Relaxed structures from a DFT study of Zn on Al's site near the interface of amorphous Al2O3 on amorphous InGaZn4O7

They can include metastable forms and reference structures, such as a clean host or a free molecule. Learned potentials proposed many of the starting structures, and made any amorphous part.

A periodic cell (Al51Ga11In11O155Zn45, charge -1), relaxed in r2SCAN:
273
Lattice="11 0 0 0 11 0 0 0 25.5228" pbc="T T T"
Al 3.621 1.383 0.051
Zn 3.603 4.417 0.075
Zn 0.564 1.357 0.223
O 5.546 3.919 0.176
O 8.598 7.796 0.185
Zn 2.29 6.968 0.313
Al 10.707 4.625 0.353
Zn 5.091 8.647 0.378
Ga 6.646 0.531 0.526
Zn 10.55 7.944 0.47
O 7.036 9.771 0.591
In 7.59 5.847 0.667
O 3.201 8.845 0.765
Zn 8.627 2.317 1.443
O 2.995 5.636 1.442
O 6.007 7.228 1.427
O 3.962 1.895 1.707
O 10.426 1.572 1.836
O 6.88 1.384 2.135
O 7.775 3.999 2.06
O 10.864 4.508 2.137
O 0.846 7.636 2.107
In 7.75 8.471 2.124
In 5.713 3.219 2.283
Zn 4.465 6.547 2.397
Zn 1.355 5.749 2.587
O 8.658 6.602 2.557
Zn 2.353 8.915 2.62
Zn 10.74 10.907 2.818
O 9.537 9.385 2.943
Ga 3.038 0.966 3.043
O 1.676 10.698 2.962
Zn 0.328 2.805 3.163
O 4.859 4.894 3.319
Zn 10.475 7.714 3.573
O 3.769 7.924 3.626
O 6.93 9.602 3.636
In 8.935 4.834 3.653
O 2.152 2.448 3.787
O 4.388 10.998 3.816
Zn 6.287 0.644 3.862
O 5.497 2.536 4.367
O 1.941 5.478 4.449
Zn 5.26 8.951 4.439
Ga 8.623 10.032 4.585
O 10.189 3.369 4.699
In 3.407 3.852 4.668
O 10.26 0.178 4.786
Zn 5.722 5.753 4.842
O 0.89 8.369 4.89
O 9.952 6.289 5.028
Zn 2.582 7.32 5.094
O 7.55 5.031 5.285
Zn 0.917 10.291 5.349
O 7.648 0.442 5.352
O 6.328 7.396 5.556
Zn 4.257 0.5 5.699
O 8.915 8.624 5.726
In 0.372 4.822 5.758
Zn 9.415 1.58 5.914
Ga 8.099 6.875 5.915
O 4.629 4.664 6.089
O 2.411 0.227 6.174
In 6.433 3.234 6.179
O 5.055 9.758 6.192
O 1.834 3.567 6.635
In 10.694 7.911 6.655
O 3.229 7.737 6.854
Zn 6.626 10.808 6.912
O 5.363 1.457 7.006
Zn 1.512 1.639 7.035
O 8.18 2.463 7.129
Zn 5.343 8.172 7.255
O 0.71 9.529 7.425
Zn 2.781 9.595 7.42
O 0.564 6.14 7.45
O 10.69 1.461 7.576
O 8.783 6.945 7.714
Zn 4.659 5.107 7.977
O 6.223 4.021 8.195
Zn 2.324 6.793 8.252
O 6.743 9.592 8.404
Zn 9.704 2.856 8.528
Ga 1.97 3.818 8.507
O 5.58 6.745 8.498
Zn 4.217 1.189 8.559
Zn 0.02 10.843 8.677
Zn 6.989 2.342 8.792
O 2.529 2.089 8.861
Zn 7.272 5.593 8.866
O 3.831 10.293 8.901
Zn 10.24 5.712 8.998
O 3.09 5.124 9.102
In 8.333 8.511 9.2
O 8.777 4.451 9.296
O 0.378 3.967 9.377
O 9.51 10.127 9.715
O 5.664 1.383 9.893
O 2.268 7.754 9.861
O 8.562 1.997 10.04
Zn 5.662 10.223 10.046
O 10.406 7.154 10.293
O 1.141 10.946 10.274
O 7.493 7.024 10.37
Zn 5.488 7.262 10.362
In 2.843 9.604 10.683
Ga 8.546 0.342 10.849
In 2.124 1.676 10.989
Ga 8.398 3.611 11.087
Ga 1.042 7.292 11.135
Zn 3.414 5.094 11.218
O 4.756 8.813 11.229
O 6.574 3.87 11.25
Zn 0.395 4.324 11.343
O 7.126 10.349 11.309
Ga 5.359 2.46 11.356
O 3.656 3.172 11.418
Zn 10.793 9.975 11.531
Zn 8.915 6.881 11.712
O 3.485 0.306 11.801
O 9.593 4.863 11.767
O 4.921 6.092 11.854
O 1.639 5.714 11.973
O 1.232 8.849 12.136
O 9.751 0.407 12.21
O 0.7 2.617 12.181
O 9.155 8.663 12.533
Zn 6.406 5.232 12.701
O 8.394 2.585 12.83
Zn 4.689 7.753 12.988
Zn 7.455 9.552 13.038
O 5.626 1.616 13.052
Ga 10.139 1.957 13.18
Al 4.181 0.503 13.405
O 7.979 6.128 13.479
Zn 9.649 5.175 13.715
O 2.985 7.363 13.72
Al 1.869 6.055 13.946
Zn 10.398 8.526 13.919
Ga 7.053 2.387 14.082
O 0.082 6.581 14.069
Zn 2.363 9.107 14.087
Zn 1.554 2.589 14.175
Zn 4.25 3.277 14.185
O 2.608 4.413 14.239
O 6.252 8.11 14.169
O 4.152 9.939 14.228
O 3.211 1.636 14.265
O 6.164 4.063 14.282
O 0.192 1.148 14.418
O 10.389 3.586 14.375
O 6.824 10.464 14.616
Al 7.585 7.158 14.861
O 0.738 9.431 14.935
Al 5.449 9.399 15.393
O 9.179 7.723 15.537
Al 0.075 10.92 15.613
O 7.644 1.76 15.705
O 1.66 6.137 15.882
Al 10.955 6.772 15.948
O 4.342 5.595 15.967
O 9.415 10.379 15.954
Al 7.749 10.996 15.994
O 4.754 3.106 16.127
Al 10.623 3.701 16.089
Al 5.887 4.638 16.058
Al 2.728 4.658 16.122
O 1.397 3.278 16.245
O 6.958 6.259 16.223
O 9.983 5.351 16.469
O 4.855 8.179 16.661
O 5.357 10.974 16.698
O 7.32 9.04 16.92
O 7.358 4.026 17.024
Al 9.231 8.901 16.977
O 0.727 0.509 17.063
Al 4.848 1.686 17.113
O 10.972 8.081 17.243
O 9.782 2.756 17.253
Al 3.865 6.674 17.346
Al 1.551 1.929 17.438
Al 8.429 5.361 17.45
Al 7.892 2.353 17.545
Al 6.399 7.551 17.697
O 7.704 0.364 17.827
O 3.237 1.482 17.882
O 3.032 4.807 17.861
Al 6.209 10.298 18.136
O 6.08 2.291 18.274
Al 1.347 8.563 18.273
O 5.19 6.423 18.501
O 7.812 6.656 18.523
O 2.569 7.335 18.491
O 9.35 9.583 18.7
O 2.123 10.06 18.783
O 1.072 2.893 18.855
O 9.264 4.674 19.021
Al 10.165 3.126 19.078
O 5.992 8.819 19.075
Al 3.306 0.287 19.2
Al 8.922 0.282 19.291
O 8.743 2.045 19.27
Al 2.463 4.034 19.27
O 5.059 0.112 19.413
Al 5.741 3.138 19.738
O 1.338 5.266 20.022
O 0.633 8.537 19.957
Al 9.882 8.611 20.027
O 3.913 3.189 20.063
O 6.574 4.678 20.121
Al 8.27 5.664 20.09
Al 5.367 5.95 20.154
O 10.651 0.363 20.297
Al 2.376 6.815 20.278
Al 1.12 10.257 20.412
O 9.336 7.071 20.465
Al 5.088 8.688 20.58
O 7.71 10.878 20.591
O 2.449 0.452 20.76
O 3.758 5.691 20.751
Al 6.059 0.42 20.945
O 10.612 3.141 20.929
O 3.342 8.356 20.935
O 5.826 2.138 21.19
O 5.946 7.236 21.238
Al 0.708 4.421 21.416
O 9.522 9.264 21.65
Al 10.723 1.55 21.675
O 5.307 10.002 21.715
Al 4.152 2.724 21.846
O 8.456 5.575 22.017
O 2.295 3.758 22.094
O 1.869 6.654 22.089
Al 9.041 7.321 22.192
Al 8.404 10.559 22.239
O 0.975 10.062 22.32
O 9.225 1.216 22.534
Al 2.349 0.353 22.56
Al 3.373 5.398 22.565
Al 2.972 8.125 22.718
O 3.931 1.202 22.776
O 4.746 4.136 22.845
O 1.06 1.65 22.929
O 6.826 0.392 23.011
O 10.885 4.83 22.964
Al 6.006 7.289 23.116
O 7.679 7.969 23.055
O 4.234 6.926 23.197
O 10.464 7.529 23.246
Al 9.022 4.606 23.328
O 7.585 3.44 23.407
Al 10.622 9.345 23.358
Al 5.067 10.599 23.418
O 3.26 9.882 23.483
Al 7.89 1.722 23.57
Al 0.847 6.402 23.638
Al 1.657 3.309 23.798
O 8.98 10.015 23.899
Al 6.074 4.262 24.01
O 2.325 5.154 24.107
O 5.788 8.924 24.119
O 6.543 5.931 24.231
O 1.938 7.902 24.19
Al 7.74 8.94 24.581
O 3.029 2.783 24.784
Al 2.126 9.598 25.004
O 5.047 0.442 25.101
O 0.41 3.193 25.123
O 9.112 4.785 25.11
O 0.307 9.572 25.069
O 8.007 1.523 25.291
O 0.371 6.189 25.417
O 2.182 0.352 25.494

A periodic cell (Al51Ga11In11O155Zn45, net moment 1 μB), relaxed in HSE06:
273
Lattice="11 0 0 0 11 0 0 0 25.5228" pbc="T T T"
Al 3.627 1.355 0.03
Zn 3.574 4.392 0.037
Zn 0.558 1.343 0.176
O 5.518 3.878 0.166
O 8.574 7.778 0.172
Al 10.698 4.591 0.328
Zn 2.254 6.978 0.356
Zn 10.53 7.916 0.416
Zn 5.099 8.647 0.36
Ga 6.653 0.511 0.493
O 7.014 9.743 0.566
In 7.588 5.839 0.658
O 3.212 8.851 0.771
Zn 8.625 2.305 1.417
O 3.004 5.617 1.421
O 6.018 7.212 1.416
O 3.962 1.866 1.689
O 10.438 1.557 1.821
O 6.877 1.364 2.104
O 7.773 3.987 2.054
O 10.875 4.481 2.11
O 0.875 7.604 2.087
In 7.749 8.458 2.102
In 5.724 3.197 2.261
Zn 4.474 6.521 2.373
O 8.663 6.59 2.548
Zn 1.37 5.702 2.562
Zn 2.375 8.898 2.603
Zn 10.702 10.896 2.778
O 9.536 9.353 2.949
Ga 3.057 0.961 3.034
O 1.675 10.682 3.036
Zn 0.335 2.797 3.149
O 4.87 4.872 3.307
Zn 10.488 7.682 3.52
In 8.934 4.823 3.632
O 3.795 7.906 3.618
O 6.957 9.574 3.636
O 4.399 0.009 3.828
Zn 6.309 0.636 3.848
O 2.178 2.441 3.789
O 5.549 2.534 4.355
O 1.953 5.456 4.44
Zn 5.289 8.927 4.436
In 3.432 3.854 4.631
Ga 8.639 9.991 4.597
O 10.205 3.397 4.677
O 10.267 0.148 4.776
Zn 5.75 5.707 4.84
O 0.924 8.375 4.851
O 9.954 6.305 5.015
Zn 2.608 7.301 5.073
Zn 1.034 10.325 5.121
O 7.575 5.005 5.276
O 7.663 0.402 5.363
O 6.343 7.36 5.559
Zn 4.242 0.462 5.711
In 0.38 4.824 5.731
O 8.918 8.619 5.798
Zn 9.401 1.514 5.94
Ga 8.119 6.845 5.901
O 4.632 4.626 6.084
O 2.389 0.202 6.189
In 6.434 3.208 6.181
O 5.051 9.722 6.192
In 10.751 7.937 6.578
O 1.791 3.563 6.659
O 3.231 7.697 6.851
Zn 6.601 10.785 6.902
O 5.352 1.441 7.007
Zn 1.494 1.641 7.009
O 8.178 2.445 7.148
Zn 5.301 8.109 7.23
O 0.539 6.151 7.408
Zn 2.768 9.568 7.426
O 0.758 9.411 7.535
O 10.682 1.437 7.59
O 8.698 6.866 7.726
Zn 4.656 5.094 7.982
O 6.236 4.027 8.187
Zn 2.308 6.764 8.249
O 6.719 9.629 8.441
Zn 9.702 2.841 8.548
Ga 1.961 3.805 8.518
O 5.574 6.739 8.542
Zn 4.227 1.168 8.571
Zn 0.034 10.803 8.629
Zn 6.998 2.361 8.799
Zn 7.283 5.607 8.829
O 2.527 2.078 8.872
Zn 10.222 5.715 8.937
O 3.814 10.281 8.921
O 3.089 5.09 9.112
In 8.268 8.471 9.102
O 8.767 4.446 9.344
O 0.36 3.974 9.376
O 9.463 10.083 9.635
O 5.68 1.417 9.913
O 2.375 7.649 9.905
O 8.566 2.019 10.105
Zn 5.644 10.224 10.085
O 10.457 7.104 10.265
O 1.133 10.909 10.267
O 7.511 7.06 10.408
Zn 5.489 7.235 10.411
In 2.819 9.565 10.678
Ga 8.523 0.308 10.754
In 2.15 1.643 10.952
Ga 8.406 3.675 11.102
Ga 1.081 7.19 11.098
O 4.731 8.81 11.242
Zn 0.339 4.31 11.337
Zn 10.74 9.82 11.305
Ga 5.384 2.475 11.379
O 3.676 3.163 11.448
O 6.602 3.882 11.395
Zn 3.438 5.087 11.366
O 7.117 10.389 11.353
O 3.53 0.302 11.738
Zn 8.973 6.925 11.711
O 9.571 4.924 11.839
O 4.92 6.162 11.996
O 9.729 0.277 12.138
O 0.673 2.559 12.091
O 1.604 5.655 12.071
O 1.237 8.751 12.053
O 9.36 8.65 12.547
Zn 6.443 5.31 12.809
Ga 10.187 1.793 12.979
O 8.565 2.704 12.968
Zn 4.734 7.923 13.017
Zn 7.726 9.599 13.01
O 5.647 1.664 13.125
Al 4.144 0.504 13.356
O 8.003 6.213 13.647
Zn 10.931 8.725 13.669
Zn 9.609 5.21 13.797
O 2.9 7.276 13.893
Ga 7.147 2.436 14.119
Zn 4.333 3.183 14.13
Al 1.584 5.709 14.056
O 6.391 8.321 14.098
O 3.163 1.611 14.203
Zn 1.565 2.683 14.191
O 0.132 6.864 14.18
O 4.342 9.957 14.191
O 2.826 4.41 14.251
O 6.208 4.072 14.358
O 0.137 4.282 14.36
O 10.992 1.511 14.537
O 7.215 10.665 14.608
O 1.032 9.845 14.735
Al 7.61 7.335 14.984
Zn 2.723 9.017 14.991
Al 5.789 9.766 15.228
Al 0.271 0.168 15.576
O 7.82 1.926 15.792
O 9.084 7.955 15.808
Al 8.043 0.209 16.033
O 4.326 5.748 16.018
O 1.463 5.765 15.993
Al 10.995 6.903 15.965
O 9.659 10.553 16.029
Al 5.898 4.818 16.055
O 4.636 3.27 16.193
Al 0.108 4.197 16.174
Al 3.032 4.442 16.162
O 6.83 6.42 16.247
O 1.661 3.216 16.267
O 5.35 0.193 16.542
O 9.959 5.616 16.539
O 3.198 8.269 16.678
O 6.319 8.91 16.697
O 7.386 4.212 16.971
O 0.342 8.285 17.049
Al 9.752 9.081 16.98
O 0.902 0.58 17.083
Al 4.899 1.806 17.156
O 10.035 3.173 17.155
Al 1.663 2.012 17.541
Al 8.085 2.659 17.456
Al 3.568 6.554 17.475
Al 8.524 5.418 17.552
Al 6.426 7.489 17.815
O 7.702 10.959 17.766
O 3.096 4.791 17.937
Al 1.927 8.625 17.859
O 3.326 1.533 17.953
Al 6.056 10.243 17.974
O 6.24 2.364 18.228
O 5.06 6.564 18.478
O 7.778 6.638 18.598
O 2.405 7.179 18.681
O 9.503 9.454 18.689
O 2.221 10.032 18.841
O 8.96 1.894 18.875
O 1.168 2.983 18.927
Al 10.287 3.153 19.02
O 9.145 4.586 19.095
O 5.978 8.835 19.093
Al 8.957 0.158 19.203
Al 3.333 0.334 19.247
O 5.093 0.146 19.317
Al 2.545 4.225 19.489
Al 5.773 3.122 19.725
O 3.976 3.144 20.1
O 6.474 4.712 20.088
O 1.147 5.303 20.089
Al 5.212 5.943 20.12
Al 10.01 8.52 20.077
Al 8.191 5.643 20.164
O 0.733 8.424 20.174
O 10.686 0.257 20.276
Al 2.019 6.971 20.369
Al 1.185 10.156 20.427
O 9.352 7.006 20.479
Al 5.052 8.655 20.588
O 7.792 10.895 20.552
O 3.586 5.592 20.661
O 2.457 0.426 20.787
Al 6.119 0.366 20.834
O 10.545 3.041 20.893
O 3.328 8.349 21
O 5.917 2.083 21.148
O 5.868 7.178 21.218
Al 0.584 4.351 21.422
Al 10.755 1.453 21.646
O 9.509 9.201 21.649
O 5.328 10.012 21.653
Al 4.269 2.65 21.84
O 2.205 3.767 22.047
O 8.382 5.564 22.034
O 1.849 6.649 22.157
Al 9.037 7.31 22.198
Al 8.429 10.53 22.221
O 0.962 10.082 22.369
O 9.255 1.167 22.53
Al 3.294 5.343 22.52
Al 2.358 0.333 22.575
O 3.968 1.164 22.764
O 4.724 4.09 22.826
Al 2.995 8.079 22.761
O 1.074 1.633 22.918
O 6.861 0.339 23.004
O 10.796 4.81 22.958
O 7.648 7.929 23.033
Al 5.987 7.226 23.102
O 4.223 6.832 23.183
Al 8.965 4.595 23.342
O 10.45 7.506 23.273
O 7.565 3.395 23.406
Al 10.628 9.323 23.37
Al 5.085 10.588 23.375
O 3.272 9.862 23.486
Al 7.914 1.678 23.553
Al 0.828 6.363 23.653
Al 1.651 3.273 23.766
O 8.98 9.969 23.889
Al 6.049 4.223 24.009
O 2.284 5.097 24.092
O 5.765 8.885 24.082
O 6.54 5.883 24.231
O 1.947 7.883 24.223
Al 7.716 8.911 24.548
O 3.014 2.74 24.76
Al 2.129 9.584 24.999
O 5.058 0.427 25.074
O 0.396 3.168 25.09
O 9.087 4.755 25.121
O 0.307 9.552 25.083
O 8.028 1.487 25.274
O 0.353 6.16 25.417
O 2.182 0.329 25.504

A periodic cell (Al51Ga11In11O155Zn45, net moment 1 μB), relaxed in HSE06:
273
Lattice="11 0 0 0 11 0 0 0 25.5228" pbc="T T T"
Al 3.611 1.348 0.018
Zn 3.532 4.377 0.03
Zn 0.55 1.35 0.186
O 5.49 3.886 0.171
O 8.554 7.757 0.166
Al 10.682 4.579 0.321
Zn 2.214 7.01 0.411
Zn 10.506 7.904 0.419
Zn 5.085 8.64 0.373
Ga 6.638 0.497 0.497
O 6.997 9.728 0.563
In 7.57 5.826 0.677
O 3.2 8.86 0.777
Zn 8.612 2.294 1.421
O 2.986 5.607 1.409
O 6.007 7.201 1.415
O 3.938 1.869 1.675
O 10.429 1.554 1.822
O 6.859 1.363 2.1
O 7.761 3.978 2.062
O 10.864 4.469 2.105
O 0.879 7.598 2.089
In 7.747 8.454 2.101
In 5.707 3.194 2.259
Zn 4.455 6.516 2.365
O 8.65 6.585 2.545
Zn 1.357 5.686 2.567
Zn 2.371 8.916 2.623
Zn 10.731 10.893 2.794
O 9.54 9.36 2.928
Ga 3.053 0.964 3.042
O 1.681 10.694 3.016
Zn 0.333 2.786 3.151
O 4.865 4.873 3.298
Zn 10.492 7.7 3.531
In 8.938 4.82 3.631
O 3.801 7.914 3.606
O 6.959 9.588 3.619
O 4.401 0.017 3.83
O 2.178 2.452 3.786
Zn 6.306 0.644 3.852
O 5.538 2.544 4.356
O 1.964 5.462 4.433
Zn 5.295 8.936 4.43
In 3.44 3.852 4.636
Ga 8.639 10.011 4.575
O 10.209 3.39 4.68
O 10.272 0.157 4.776
Zn 5.76 5.711 4.818
O 0.919 8.375 4.852
O 9.966 6.294 5.002
Zn 2.607 7.316 5.058
O 7.677 0.429 5.343
O 7.582 5.011 5.274
Zn 0.985 10.312 5.255
O 6.348 7.364 5.538
Zn 4.267 0.467 5.721
In 0.392 4.825 5.718
O 8.926 8.616 5.74
Zn 9.425 1.541 5.933
Ga 8.12 6.858 5.889
O 4.648 4.639 6.073
O 2.417 0.226 6.197
In 6.451 3.215 6.18
O 5.117 9.749 6.182
O 1.822 3.582 6.648
In 10.731 7.928 6.583
O 3.257 7.748 6.818
Zn 6.649 10.816 6.912
O 5.379 1.461 7.01
Zn 1.53 1.659 7.032
O 8.197 2.456 7.145
Zn 5.34 8.148 7.222
O 0.572 6.159 7.391
O 0.721 9.496 7.436
Zn 2.768 9.592 7.452
O 10.713 1.466 7.594
O 8.755 6.915 7.703
Zn 4.707 5.138 7.944
O 6.266 4.052 8.184
Zn 2.339 6.794 8.191
O 6.8 9.659 8.447
Ga 1.986 3.839 8.5
O 5.615 6.771 8.518
Zn 4.255 1.192 8.578
Zn 9.72 2.855 8.551
Zn 0.058 10.832 8.662
Zn 7.025 2.388 8.809
Zn 7.317 5.634 8.84
O 2.571 2.133 8.89
Zn 10.239 5.722 8.911
O 3.84 10.316 8.905
O 3.125 5.139 9.073
In 8.366 8.522 9.141
O 8.797 4.469 9.347
O 0.401 4.015 9.375
O 9.534 10.134 9.714
O 2.34 7.793 9.782
O 5.713 1.426 9.922
O 8.592 2.052 10.098
Zn 5.729 10.26 10.088
O 10.429 7.147 10.202
O 1.182 10.977 10.276
O 7.558 7.091 10.392
Zn 5.559 7.297 10.385
In 2.869 9.63 10.692
Ga 8.587 0.373 10.829
In 2.164 1.711 10.981
Ga 1.07 7.304 10.972
Ga 8.44 3.694 11.123
Zn 3.543 5.133 11.123
O 4.781 8.861 11.197
Zn 0.393 4.375 11.33
Ga 5.42 2.499 11.378
O 6.627 3.916 11.357
O 7.204 10.381 11.371
O 3.721 3.222 11.47
Zn 10.812 9.982 11.453
Zn 8.989 6.944 11.715
O 3.538 0.36 11.755
O 9.624 4.956 11.85
O 1.704 5.766 11.915
O 4.977 6.157 11.906
O 1.21 8.784 12.036
O 0.72 2.657 12.146
O 9.786 0.417 12.207
O 9.429 8.61 12.648
Zn 6.471 5.319 12.789
O 8.479 2.673 12.912
Zn 4.757 7.934 12.974
Zn 7.78 9.587 13.038
O 5.66 1.68 13.107
Ga 10.189 1.974 13.131
Al 4.163 0.572 13.369
O 8.023 6.217 13.634
Al 2.054 6.079 13.723
Zn 0.006 8.542 13.743
Zn 9.693 5.298 13.822
O 3.098 7.433 13.783
Ga 7.118 2.43 14.121
Zn 4.295 3.303 14.069
O 6.405 8.335 14.078
O 3.187 1.721 14.18
Zn 1.547 2.71 14.171
O 4.379 10.054 14.201
O 2.68 4.498 14.263
O 0.403 6.615 14.34
O 10.578 3.773 14.41
O 6.162 4.078 14.361
O 0.155 1.319 14.487
O 7.245 10.662 14.616
Zn 2.827 8.964 14.938
O 1.042 9.654 14.867
Al 7.588 7.326 14.971
Al 5.806 9.775 15.211
Al 0.316 0.046 15.606
O 7.777 1.907 15.791
O 9.031 7.87 15.836
Al 8.088 0.192 16.027
Al 10.769 3.785 16.128
Al 2.964 4.46 16.138
Al 5.912 4.8 16.072
O 4.346 5.66 16.098
O 9.68 10.481 16.059
O 4.527 3.249 16.188
O 6.796 6.4 16.218
Al 0.335 6.671 16.16
O 1.507 3.284 16.308
O 1.908 5.948 16.428
O 5.315 0.182 16.558
O 10.128 5.444 16.599
O 3.256 8.389 16.729
O 6.338 8.912 16.687
O 7.408 4.189 16.985
Al 9.757 8.968 16.966
O 0.898 0.596 17.094
Al 4.824 1.784 17.125
O 0.346 8.175 17.13
O 9.847 2.908 17.27
Al 3.493 6.652 17.352
Al 7.957 2.562 17.526
Al 1.617 2.037 17.59
Al 8.575 5.388 17.553
O 7.685 0.018 17.767
Al 6.397 7.458 17.779
Al 1.941 8.654 17.882
O 3.283 1.556 17.987
Al 6.039 10.233 17.959
O 3.036 4.637 18.069
O 6.157 2.369 18.201
O 5.006 6.528 18.434
O 7.768 6.609 18.563
O 2.446 7.202 18.705
O 9.48 9.441 18.672
O 2.188 10.057 18.869
O 1.084 2.947 19.01
O 8.768 1.907 19.087
Al 10.174 3.083 19.122
O 9.162 4.596 19.114
O 5.944 8.811 19.07
Al 8.915 0.14 19.225
O 5.079 0.134 19.331
Al 3.319 0.342 19.269
Al 5.78 3.091 19.735
Al 2.479 4.13 19.776
O 6.448 4.696 20.067
O 1.087 5.338 20.088
Al 5.176 5.929 20.078
Al 9.992 8.523 20.067
O 3.988 3.077 20.159
Al 8.162 5.649 20.151
O 0.716 8.433 20.184
O 10.664 0.276 20.276
Al 1.982 6.992 20.365
Al 1.161 10.171 20.441
O 9.323 7.011 20.47
Al 5.029 8.632 20.572
O 7.767 10.796 20.568
O 3.57 5.535 20.663
Al 6.115 0.313 20.839
O 2.448 0.426 20.81
O 10.459 3.057 20.968
O 3.314 8.329 21.009
O 5.977 2.045 21.149
O 5.843 7.148 21.192
Al 0.451 4.428 21.426
Al 10.729 1.451 21.669
O 9.521 9.192 21.658
O 5.312 9.972 21.66
Al 4.376 2.58 21.873
O 2.104 3.81 21.938
O 8.355 5.563 22.021
O 1.832 6.65 22.155
Al 9.028 7.31 22.193
Al 8.412 10.492 22.239
O 0.941 10.096 22.382
O 9.235 1.132 22.543
Al 3.269 5.329 22.508
Al 2.351 0.322 22.592
O 3.988 1.124 22.772
O 4.701 4.054 22.832
Al 2.99 8.057 22.769
O 1.076 1.641 22.905
O 6.843 0.309 23.016
O 10.735 4.849 22.984
O 7.627 7.937 23.008
Al 5.976 7.205 23.083
O 4.214 6.798 23.172
O 10.436 7.502 23.279
O 7.532 3.379 23.409
Al 8.907 4.609 23.357
Al 10.614 9.315 23.377
Al 5.077 10.548 23.385
O 3.26 9.838 23.486
Al 7.894 1.66 23.555
Al 1.631 3.262 23.726
Al 0.816 6.362 23.665
O 8.965 9.944 23.903
Al 6.026 4.216 24.022
O 2.253 5.054 24.049
O 5.745 8.852 24.087
O 6.55 5.868 24.211
O 1.948 7.856 24.235
Al 7.694 8.889 24.549
O 3.007 2.727 24.718
Al 2.117 9.573 24.998
O 5.041 0.404 25.081
O 0.386 3.164 25.07
O 9.06 4.739 25.136
O 0.299 9.528 25.086
O 8.009 1.477 25.276
O 0.342 6.148 25.424
O 2.163 0.329 25.46
